Relaxed surfaces of CdMg2Zn2Se5 (C2)

Miller indices refer to the conventional cell with roughly a = 13.1 Å, b = 5.9 Å, c = 9.3 Å, beta = 135.0°. A slab's termination, or an adsorbate's site, needn't be the most stable one. Unless it was free, the lattice is the bulk crystal's, which may come from another functional.

A (30-1) slab (5 Cd, 10 Mg, 25 Se and 10 Zn atoms), relaxed in r2SCAN:
50
Lattice="5.8755 0 0 0 20.7834 0 0 0 22.8112" pbc="T T F"
Se 4.285 12.619 7.024
Se 4.413 0.194 7.071
Se 4.359 4.152 7.149
Se 4.524 8.403 7.165
Se 4.508 16.574 7.189
Mg 3.233 6.322 7.686
Mg 3.217 10.461 7.705
Cd 3.253 18.768 7.708
Zn 3.269 2.146 7.785
Zn 3.263 14.631 7.763
Mg 5.766 0.097 9.243
Cd 5.739 12.542 9.218
Mg 5.78 4.176 9.262
Se 1.263 6.354 9.267
Zn 5.732 8.399 9.276
Se 1.413 14.7 9.293
Zn 5.757 16.651 9.278
Se 1.469 2.134 9.376
Se 1.375 10.357 9.42
Se 1.252 18.704 9.374
Se 4.245 0.078 11.357
Zn 2.854 2.119 11.415
Cd 2.821 6.264 11.406
Se 4.365 8.442 11.359
Zn 2.854 10.408 11.396
Mg 2.838 14.609 11.416
Se 4.432 16.655 11.406
Mg 2.838 18.702 11.395
Se 4.365 4.086 11.453
Se 4.245 12.449 11.455
Se 1.375 2.17 13.391
Se 1.469 10.394 13.435
Se 1.252 14.607 13.437
Zn 5.732 4.129 13.535
Se 1.263 6.173 13.544
Mg 5.78 8.352 13.549
Zn 5.757 16.659 13.534
Se 1.413 18.61 13.519
Mg 5.766 12.43 13.568
Cd 5.739 20.769 13.593
Zn 3.269 10.381 15.026
Zn 3.263 18.679 15.049
Mg 3.217 2.067 15.106
Mg 3.233 6.206 15.125
Cd 3.253 14.543 15.104
Se 4.524 4.124 15.646
Se 4.508 16.736 15.622
Se 4.359 8.375 15.662
Se 4.413 12.333 15.74
Se 4.285 20.692 15.787

A (42-3) slab (5 Cd, 10 Mg, 25 Se and 10 Zn atoms), relaxed in r2SCAN with the first 10 atoms held:
50
Lattice="7.2212 0 0 -2.5423 16.9181 0 0 0 22.807" pbc="T T F"
Se 1.065 4.239 11.327
Se 3.58 7.519 11.334
Zn 3.646 0.012 11.399
Se 5.924 0.95 11.442
Zn 5.97 3.414 11.417
Mg 1.12 6.803 11.419
Cd 3.532 10.166 11.4
Se -1.161 10.975 11.421
Mg -1.266 13.543 11.398
Se 1.138 14.462 11.48
Se 5.891 0.77 7.022
Se 1.246 4.05 7.061
Se 3.792 7.493 7.14
Se -1.119 11.01 7.222
Se 1.079 14.388 7.158
Mg 6.211 3.174 7.677
Cd 1.468 6.529 7.705
Mg 3.897 9.924 7.712
Zn -0.938 13.312 7.79
Zn 1.344 16.666 7.782
Cd 7.145 0.034 9.212
Mg 2.381 3.389 9.248
Zn 4.762 6.794 9.257
Zn -0.121 10.182 9.284
Se 2.216 10.992 9.256
Mg 2.245 13.558 9.282
Se 4.703 14.299 9.298
Se 2.467 0.819 9.395
Se 4.785 4.312 9.426
Se -0.159 7.711 9.37
Se 2.429 0.802 13.401
Se 4.603 14.415 13.414
Mg 7.204 0.071 13.537
Se 4.877 4.246 13.451
Mg 4.765 6.805 13.546
Se -0.043 7.717 13.512
Se 2.207 11.133 13.503
Cd 2.339 3.449 13.555
Zn -0.095 10.202 13.555
Zn 2.263 13.619 13.562
Zn 6.368 3.23 15.034
Zn 1.433 6.584 15.035
Mg 3.75 9.965 15.126
Cd -0.946 13.324 15.094
Mg 1.463 16.78 15.121
Se 3.515 7.532 15.646
Se -1.176 10.825 15.645
Se 6.178 0.962 15.699
Se 1.142 4.325 15.736
Se 1.337 14.346 15.693

A (10-2) slab (5 Cd, 10 Mg, 25 Se and 10 Zn atoms), relaxed in r2SCAN:
50
Lattice="5.8755 0 0 0 20.695 0 0 0 22.8899" pbc="T T F"
Se 4.478 2.002 7.067
Se 4.312 6.202 7.107
Se 4.258 10.513 7.146
Se 4.369 14.684 7.217
Se 4.498 18.67 7.18
Mg 5.612 4.152 7.682
Cd 5.551 8.366 7.737
Mg 5.589 12.554 7.723
Zn 5.558 0.012 7.779
Zn 5.563 16.645 7.83
Cd 3.102 2.141 9.31
Mg 3.073 6.307 9.334
Zn 3.076 10.47 9.273
Se 1.657 12.51 9.343
Zn 3.053 14.555 9.26
Se 1.588 16.554 9.29
Mg 3.028 18.677 9.27
Se 1.491 0.027 9.351
Se 1.514 4.267 9.457
Se 1.639 8.451 9.451
Se 4.533 10.388 11.309
Se 4.614 6.324 11.445
Zn 0.125 8.39 11.398
Mg 0.108 12.522 11.396
Se 4.357 14.527 11.386
Cd 0.049 16.671 11.445
Mg 0.108 0.126 11.494
Zn 0.125 4.258 11.492
Se 4.357 18.816 11.504
Se 4.533 2.26 11.581
Se 1.639 4.196 13.439
Se 1.514 8.38 13.433
Se 1.657 0.138 13.547
Se 1.491 12.621 13.539
Zn 3.076 2.177 13.617
Mg 3.073 6.34 13.556
Cd 3.102 10.506 13.58
Mg 3.028 14.666 13.62
Se 1.588 16.788 13.599
Zn 3.053 18.788 13.63
Zn 5.558 12.635 15.11
Zn 5.563 16.697 15.06
Mg 5.589 0.093 15.167
Cd 5.551 4.281 15.153
Mg 5.612 8.496 15.208
Se 4.258 2.135 15.744
Se 4.498 14.672 15.71
Se 4.369 18.659 15.673
Se 4.312 6.445 15.783
Se 4.478 10.645 15.823

A (221) slab (5 Cd, 10 Mg, 25 Se and 10 Zn atoms), relaxed in r2SCAN with the first 10 atoms held:
50
Lattice="7.1511 0 0 -2.2211 16.9659 0 0 0 22.9612" pbc="T T F"
Se 1.178 4.15 11.429
Se 1.335 14.447 11.355
Mg 3.577 0.04 11.521
Zn 5.989 3.379 11.473
Cd 1.26 6.802 11.485
Se 3.732 7.753 11.475
Zn 3.674 10.212 11.513
Mg -1.067 13.55 11.467
Se 5.991 0.919 11.606
Se -1.13 10.978 11.566
Se 6.03 0.812 7.038
Se 3.651 7.472 7.14
Se -0.927 11.057 7.168
Se 1.381 4.219 7.29
Se 1.358 14.27 7.264
Mg 1.645 16.729 7.704
Mg 6.288 3.184 7.766
Zn 1.598 6.523 7.835
Cd 3.975 9.952 7.771
Zn -0.746 13.318 7.849
Cd 7.107 0.034 9.311
Mg 4.792 6.758 9.317
Se 0.051 7.652 9.277
Zn 2.473 13.571 9.31
Se 2.442 0.957 9.412
Zn 2.382 3.428 9.36
Mg 0.083 10.224 9.368
Se 4.833 14.337 9.355
Se 4.745 4.191 9.497
Se 2.481 11.114 9.56
Se 4.786 4.288 13.41
Se 2.413 10.981 13.506
Se 4.965 14.549 13.536
Se 2.336 0.829 13.648
Mg 2.39 3.414 13.622
Cd 2.476 13.636 13.636
Zn 7.12 0.047 13.666
Mg 4.813 6.834 13.66
Se 0.066 7.741 13.664
Zn 0.052 10.228 13.651
Zn 1.589 6.621 15.148
Cd 6.323 3.178 15.188
Mg 3.954 9.956 15.224
Zn 1.663 16.732 15.153
Mg -0.745 13.434 15.273
Se 6.008 0.68 15.743
Se -0.968 10.987 15.729
Se 1.388 4.336 15.786
Se 3.664 7.547 15.817
Se 1.432 14.492 15.905
